Relaxed structures from a DFT study of gaseous imidazole

They can include metastable forms and fragments. An ion may have rearranged or come apart. Learned potentials proposed many of the starting structures.

The neutral form of the molecule with SMILES c1c[nH]cn1 (3 C, 4 H and 2 N atoms, singlet), relaxed in ωB97X-D3(BJ):
9
pbc="F F F"
C 1.231 0.07 0.056
C 0.214 0.979 0.023
N -0.939 0.229 -0.038
C -0.568 -1.08 -0.04
N 0.732 -1.213 0.016
H 2.293 0.261 0.106
H 0.2 2.057 0.038
H -1.878 0.582 -0.075
H -1.286 -1.886 -0.084

The cation of the molecule with SMILES c1c[nH]cn1 (3 C, 4 H and 2 N atoms, charge +1, doublet), relaxed in ωB97X-D3(BJ):
9
pbc="F F F"
C 1.171 0.442 0.085
C 0.523 -0.849 -0.091
N -0.779 -0.58 -0.092
C -0.923 0.787 0.072
N 0.257 1.395 0.178
H 2.237 0.628 0.136
H 0.935 -1.844 -0.202
H -1.532 -1.251 -0.193
H -1.891 1.272 0.106

The neutral form of the molecule with SMILES C1=CN=C[N]1 (3 C, 3 H and 2 N atoms, doublet), relaxed in ωB97X-D3(BJ):
8
pbc="F F F"
C -0.565 0.799 0.329
C -0.854 -0.503 -0.291
N 0.28 -1.132 -0.504
C 1.217 -0.253 -0.034
N 0.734 0.921 0.474
H -1.269 1.564 0.634
H -1.819 -0.921 -0.547
H 2.276 -0.475 -0.061

The cation of the molecule with SMILES C1=CN=C[N]1 (3 C, 3 H and 2 N atoms, charge +1, singlet), relaxed in ωB97X-D3(BJ):
8
pbc="F F F"
C -0.54 0.852 0.34
C -0.851 -0.565 -0.299
N 0.269 -1.152 -0.516
C 1.203 -0.246 -0.04
N 0.734 0.967 0.439
H -1.255 1.615 0.638
H -1.826 -0.984 -0.536
H 2.266 -0.486 -0.026

The anion of the molecule with SMILES C1=CN=C[N]1 (3 C, 3 H and 2 N atoms, charge -1, singlet), relaxed in ωB97X-D3(BJ):
8
pbc="F F F"
C -0.604 0.768 0.295
C -0.864 -0.467 -0.278
N 0.319 -1.125 -0.48
C 1.228 -0.251 -0.017
N 0.747 0.908 0.464
H -1.3 1.546 0.591
H -1.817 -0.91 -0.549
H 2.293 -0.47 -0.027
